Relaxed surfaces of KSn4F12N3H12 (R3)

Miller indices refer to the conventional cell with roughly a = 13.2 Å, c = 8.1 Å. A slab's termination, or an adsorbate's site, needn't be the most stable one. Unless it was free, the lattice is the bulk crystal's, which may come from another functional.

A (02-21) slab (36 F, 36 H, 3 K, 9 N and 12 Sn atoms), relaxed in r2SCAN with the first 44 atoms held:
96
Lattice="9.4533 0 0 0.0623 9.4531 0 0 0 31.2037" pbc="T T F"
H 4.739 0.745 12.545
F 8.989 7.772 12.506
F 0.62 2.366 12.896
F 1.253 5.246 12.967
Sn 7.189 7.04 13.16
F 3.799 6.152 13.614
F 6.388 8.853 13.649
F 5.356 2.05 13.701
Sn 2.429 2.86 13.706
Sn 1.913 7.04 13.703
Sn 7.416 2.051 13.971
F 7.16 4.113 13.969
F 2.321 0.974 14.594
H 5.162 8.861 14.928
H 4.523 5.485 14.984
F 8.066 7.142 15.051
H 3.682 0.242 15.27
H 5.999 4.737 15.267
F 1.685 3.525 15.496
N 5.145 5.098 15.715
N 4.469 9.068 15.662
H 8.728 5.776 15.788
H 0.444 4.544 15.977
H 4.013 8.217 16.02
H 4.696 4.314 16.218
H 4.907 0.061 16.449
N 9.111 5.049 16.418
H 5.347 5.837 16.405
K 0.546 8.966 16.525
F 7.084 3.143 16.619
H 8.371 4.36 16.619
F 2.703 7.065 16.635
F 4.2 3.077 17.233
H 9.466 5.503 17.272
F 5.347 7.124 17.622
F 5.917 0.55 17.693
Sn 2.4 2.344 17.886
F 8.464 1.456 18.34
Sn 6.577 2.345 18.429
F 1.599 4.158 18.375
F 0.629 6.808 18.428
Sn 7.155 7.618 18.432
Sn 2.689 6.809 18.697
F 2.433 8.871 18.696
Sn 2.827 2.205 8.538
Sn 6.708 7.164 9
F 1.039 2.704 9.336
F 2.535 0.385 9.352
F 8.584 6.655 9.474
F 6.138 5.506 9.981
F 3.762 2.647 10.302
H 0.23 3.802 10.311
H 1.083 0.256 10.352
H 8.922 0.713 10.384
H 8.714 5.174 10.417
F 6.617 8.222 10.768
N 0.246 0.379 10.945
N 9.086 4.365 10.939
H 4.124 1.016 11.024
H 8.353 3.741 11.303
H 5.306 9.227 11.293
H 9.499 8.949 11.416
N 4.434 0.286 11.676
H 0.432 1.101 11.66
H 0.206 4.702 11.726
H 3.72 9.069 11.831
F 7.378 2.32 11.918
K 5.227 4.151 11.896
F 2.437 7.94 11.97
F 7.201 5.593 18.973
H 9.194 0.649 19.7
H 0.623 4.529 19.684
F 3.253 2.388 19.769
H 1.314 0.143 19.934
H 8.492 5.007 19.913
F 6.12 7.831 20.187
N 0.417 0.321 20.414
N 9.374 4.777 20.401
H 4.059 1.118 20.513
H 4.978 9.09 20.634
H 0.211 8.884 20.847
K 5.302 5.342 20.865
H 0.222 5.624 20.902
N 4.48 0.415 21.15
H 0.495 1.046 21.138
H 9.242 3.991 21.05
F 0.663 7.171 21.624
H 5.23 0.855 21.706
H 3.731 0.06 21.763
F 9.287 2.515 22.061
F 3.417 6.554 22.165
F 7.107 4.242 22.323
F 6.674 1.43 22.4
F 2.351 9.139 22.63
Sn 1.895 7.279 23.26
Sn 7.8 2.721 23.451

A (02-21) slab (36 F, 36 H, 3 K, 9 N and 12 Sn atoms), relaxed in r2SCAN with the first 39 atoms held:
96
Lattice="9.4533 0 0 0.0623 9.4531 0 0 0 30.0043" pbc="T T F"
F 3.799 6.152 12.414
F 6.388 8.853 12.449
F 5.356 2.05 12.502
Sn 2.429 2.86 12.506
Sn 1.913 7.04 12.504
Sn 7.416 2.051 12.771
F 7.16 4.113 12.77
F 2.321 0.974 13.395
H 5.162 8.861 13.728
H 4.523 5.485 13.784
F 8.066 7.142 13.852
H 3.682 0.242 14.071
H 5.999 4.737 14.068
F 1.685 3.525 14.296
N 5.145 5.098 14.516
N 4.469 9.068 14.463
H 8.728 5.776 14.589
H 0.444 4.544 14.778
H 4.013 8.217 14.82
H 4.696 4.314 15.018
H 4.907 0.061 15.25
N 9.111 5.049 15.219
H 5.347 5.837 15.206
K 0.546 8.966 15.326
F 7.084 3.143 15.42
H 8.371 4.36 15.42
F 2.703 7.065 15.436
F 4.2 3.077 16.033
H 9.466 5.503 16.072
F 5.347 7.124 16.423
F 5.917 0.55 16.494
Sn 2.4 2.344 16.687
F 8.464 1.456 17.141
Sn 6.577 2.345 17.23
F 1.599 4.158 17.176
F 0.629 6.808 17.228
Sn 7.155 7.618 17.233
Sn 2.689 6.809 17.498
F 2.433 8.871 17.496
Sn 6.868 7.22 7.78
F 8.784 7.739 8.053
H 9.288 4.333 8.824
F 7.064 5.524 8.891
H 9.451 9.267 8.865
H 0.96 3.201 9.497
F 6.407 8.298 9.453
H 0.992 1.025 9.561
F 2.2 2.078 9.559
N 0.127 0.43 9.663
N 0.15 3.852 9.66
H 4.97 0.061 9.86
H 8.765 1.019 9.858
H 3.592 1.131 9.937
H 8.818 3.325 10.073
N 4.214 0.454 10.432
H 0.466 4.546 10.364
H 0.282 9.252 10.471
F 7.443 2.299 10.668
K 5.49 4.286 10.72
H 3.657 9.121 10.714
F 2.449 7.975 10.785
H 4.645 0.903 11.254
F 1.224 5.382 11.543
F 9.105 8.106 11.572
Sn 7.342 7.142 11.897
F 0.496 2.524 11.986
F 7.265 5.59 17.494
H 9.106 0.575 18.409
H 0.549 4.45 18.481
F 3.282 2.435 18.563
H 8.441 5.036 18.591
H 1.174 0.006 18.83
H 3.921 0.937 19.086
N 9.242 4.683 19.136
N 0.23 0.195 19.182
F 6.239 7.55 19.225
H 4.979 9.016 19.285
H 9.37 8.766 19.568
N 4.319 0.248 19.745
H 8.96 3.853 19.676
K 4.577 4.512 19.747
H 0.108 5.422 19.76
H 0.211 0.906 19.915
H 3.603 9.196 20.203
F 8.799 7.303 20.267
H 4.882 0.795 20.413
F 8.507 2.359 20.391
F 2.105 5.466 20.556
F 2.215 8.387 20.692
F 5.437 2.353 20.966
F 7.009 0.013 21.107
F 6.997 4.533 21.087
F 4.376 6.789 21.344
Sn 7.018 7.424 21.297
Sn 7.199 2.655 21.934
Sn 2.437 6.842 21.984

A (11-20) slab (24 F, 24 H, 2 K, 6 N and 8 Sn atoms), relaxed in r2SCAN with the first 27 atoms held:
64
Lattice="8.2048 0 0 2.6871 7.676 0 0 0 28.3133" pbc="T T F"
H 1.622 2.81 11.871
Sn 6.6 1.956 12.019
F 4.755 2.845 12.078
H 1.892 1.186 12.202
H 3.172 2.319 12.241
H 8.071 6.348 12.234
N 2.172 2.153 12.442
Sn 4.475 5.572 12.403
H 9.437 5.45 12.557
N 8.495 5.684 12.904
H 7.939 4.814 12.975
F 7.12 3.409 13.425
H 2.029 2.299 13.453
F 6.312 0.762 13.651
H 8.52 6.139 13.827
F 5.689 7.418 14.486
H 7.759 0.293 14.558
H 1.223 0.077 14.87
F 1.993 2.274 15.224
N 2.951 7.625 15.222
F 2.775 4.93 15.434
H 2.79 6.616 15.391
F 8.078 6.582 15.568
Sn 4.344 0.69 15.758
K 5.796 4.839 15.758
H 8.375 0.498 16.093
Sn 9.326 3.874 16.146
H 5.437 3.918 7.842
F 8.513 3.078 8.062
H 6.982 3.585 8.421
N 5.961 3.576 8.639
H 5.708 2.583 8.811
F 5.825 0.902 8.874
F 8.059 5.772 9.09
Sn 1.721 4.132 9.172
K 0.352 0.701 9.308
Sn 6.833 7.405 9.266
F 2.524 2.229 9.509
H 5.752 4.185 9.453
F 5.341 5.395 10.541
F 8.715 3.597 10.73
F 7.372 7.605 11.217
F 2.67 4.927 11.697
F 3.806 7.42 11.706
F 6.045 7.307 17.228
F 8.213 1.524 17.416
F 2.119 3.608 17.889
F 6.785 3.753 18.315
H 7.113 6.758 18.451
F 5.564 1.221 18.633
H 2.605 2.325 18.885
H 7.373 5.203 18.985
Sn 3.747 5.827 19.008
Sn 7.372 1.95 19.22
N 7.514 6.202 19.229
H 4.074 1.672 19.313
H 8.51 6.443 19.363
F 10.232 6.912 19.428
N 3.134 1.914 19.671
H 2.678 1.058 20.025
H 6.949 6.423 20.049
F 4.893 7.051 20.221
H 3.215 2.681 20.351
F 3.433 4.536 20.516

A (10-10) slab (36 F, 36 H, 3 K, 9 N and 12 Sn atoms), relaxed in r2SCAN with the first 36 atoms held:
96
Lattice="8.1327 0 0 0 13.413 0 0 0 27.1624" pbc="T T F"
H 2.84 3.505 11.638
F 0.749 1.462 11.652
H 5.551 5.506 11.759
F 6.967 8.265 11.753
F 4.257 9.733 11.952
Sn 1.316 7.094 12.055
Sn 2.087 0 12.276
K 6.482 0 12.276
H 5.948 7.041 12.272
N 5.461 6.17 12.543
H 4.456 6.339 12.723
H 0.477 2.82 12.878
F 1.546 8.827 13.124
F 2.805 2.641 13.185
F 2.859 6.382 13.267
F 5.57 2.658 13.436
H 0.129 4.401 13.431
H 5.899 5.818 13.405
F 0.094 6.172 13.407
N 0.039 3.391 13.615
H 7.166 3.15 13.671
H 0.526 9.889 13.924
F 0.749 13.223 13.854
Sn 4.027 9.674 13.987
F 5.57 11.08 13.998
F 2.805 11.306 14.11
H 7.166 10.63 14.307
H 0.477 11.482 14.417
H 0.526 3.189 14.504
N 0.039 10.559 14.544
Sn 4.027 3.351 14.659
F 6.171 5.435 15.194
F 6.171 8.168 15.524
H 0.129 10.212 15.51
F 4.257 1.559 15.625
H 2.84 12.213 15.631
F 3.077 8.295 7.689
F 7.318 5.034 7.899
Sn 4.587 6.972 8.111
H 0.795 12.743 8.086
K 0.784 6.937 8.509
Sn 4.489 0.779 8.714
N 0.568 13.265 8.924
H 7.672 0.006 8.989
H 1.184 0.703 8.959
F 2.432 1.728 8.972
H 2.907 9.473 9.006
F 3.337 12.58 9.304
Sn 7.076 3.647 9.356
F 3.198 6.251 9.37
F 8.066 9.24 9.378
F 5.259 8.438 9.501
F 6.144 13.025 9.487
H 2.881 11.086 9.554
N 2.608 10.099 9.767
H 0.786 12.687 9.756
H 1.591 10.013 9.861
H 2.695 2.878 10.077
F 5.547 4.82 10.083
H 3.687 4.213 10.369
F 0.227 4.839 10.43
H 2.016 4.365 10.466
F 4.683 1.578 10.557
N 2.816 3.754 10.642
H 3.078 9.839 10.645
Sn 6.496 9.881 10.577
F 0.781 12.04 11.321
Sn 6.679 0.399 15.941
F 1.475 2.702 15.861
K 3.779 6.582 16.129
H 3.202 0.302 16.232
Sn 7.513 6.664 16.163
N 2.695 12.843 16.43
H 1.673 12.993 16.555
H 5.856 9.395 16.663
F 0.097 12.967 16.968
F 5.472 12.63 17.112
F 0.504 9.705 17.205
F 6.842 1.973 17.294
H 5.568 11.012 17.265
H 3.057 12.388 17.271
F 8.098 4.567 17.43
N 5.571 9.984 17.472
F 2.831 4.387 17.633
F 6.106 6.539 17.689
F 3.096 8.45 17.722
Sn 1.228 3.036 17.845
H 5.93 3.253 17.818
H 4.632 9.689 17.764
H 4.406 4.033 18.065
H 5.832 4.941 18.082
H 6.241 9.809 18.215
N 5.416 4.013 18.314
F 2.893 11.007 18.477
Sn 1.697 9.43 18.825
H 5.509 3.855 19.311

A (10-11) slab (24 F, 24 H, 2 K, 6 N and 8 Sn atoms), relaxed in r2SCAN with the first 28 atoms held:
64
Lattice="8.2048 0 0 -2.7588 7.727 0 0 0 27.7645" pbc="T T F"
H 2.421 2.798 11.678
H 3.919 3.477 12.022
Sn -1.043 3.672 12.052
N 2.977 3.293 12.398
Sn 1.05 7.307 12.437
H 2.553 4.204 12.642
F 5.462 0.722 13
K 0.279 0.395 13.082
F 2.135 5.735 13.179
H 3.002 2.717 13.252
F -1.687 5.198 13.322
H 5.477 1.597 14.442
F 2.561 1.426 14.5
F 0.171 2.78 14.689
H -0.938 5.48 14.807
N 5.638 2.245 15.234
H 6.597 2.614 15.17
H 4.929 2.992 15.202
F 3.481 4.012 15.159
Sn 3.769 6.021 15.385
N -0.659 5.752 15.767
H 0.342 6.009 15.81
F 0.482 0.354 15.952
H 5.544 1.761 16.143
Sn 1.513 2.147 16.144
H -1.209 6.574 16.052
F 1.924 6.411 16.186
H -0.802 4.947 16.395
F 1.17 4.63 7.487
F 4.268 4.025 7.767
H -0.585 5.151 7.831
H 6.002 4.708 8.132
H 4.66 2.203 8.392
N -1.418 5.308 8.417
Sn 2.817 5.356 8.446
H -1.756 6.291 8.427
Sn 1.285 1.766 8.927
F -2.549 7.725 8.893
H 6.188 1.891 9.045
N 5.171 1.866 9.211
F -0.481 2.682 9.434
H -1.124 5.088 9.379
H 4.89 0.933 9.555
F 2.416 3.926 9.846
H 5.018 2.573 9.946
F 1.893 7.296 10.598
F 1.522 1.456 10.968
F -0.322 5.225 10.984
F 5.344 3.849 11.107
F -1.067 3.499 17.307
F 4.346 5.595 17.373
F 2.715 0.098 17.585
F 5.41 1.29 17.88
H 5.171 6.667 18.258
H -1.546 7.482 18.278
N -2.381 7.244 18.843
Sn 1.535 7.6 18.849
H -0.052 0.403 19.159
Sn 6.352 3.408 19.168
K 1.886 3.506 19.432
F -0.351 2.063 19.618
F -0.451 4.883 19.6
H -2.052 6.691 19.631
F 3.369 1.388 19.854
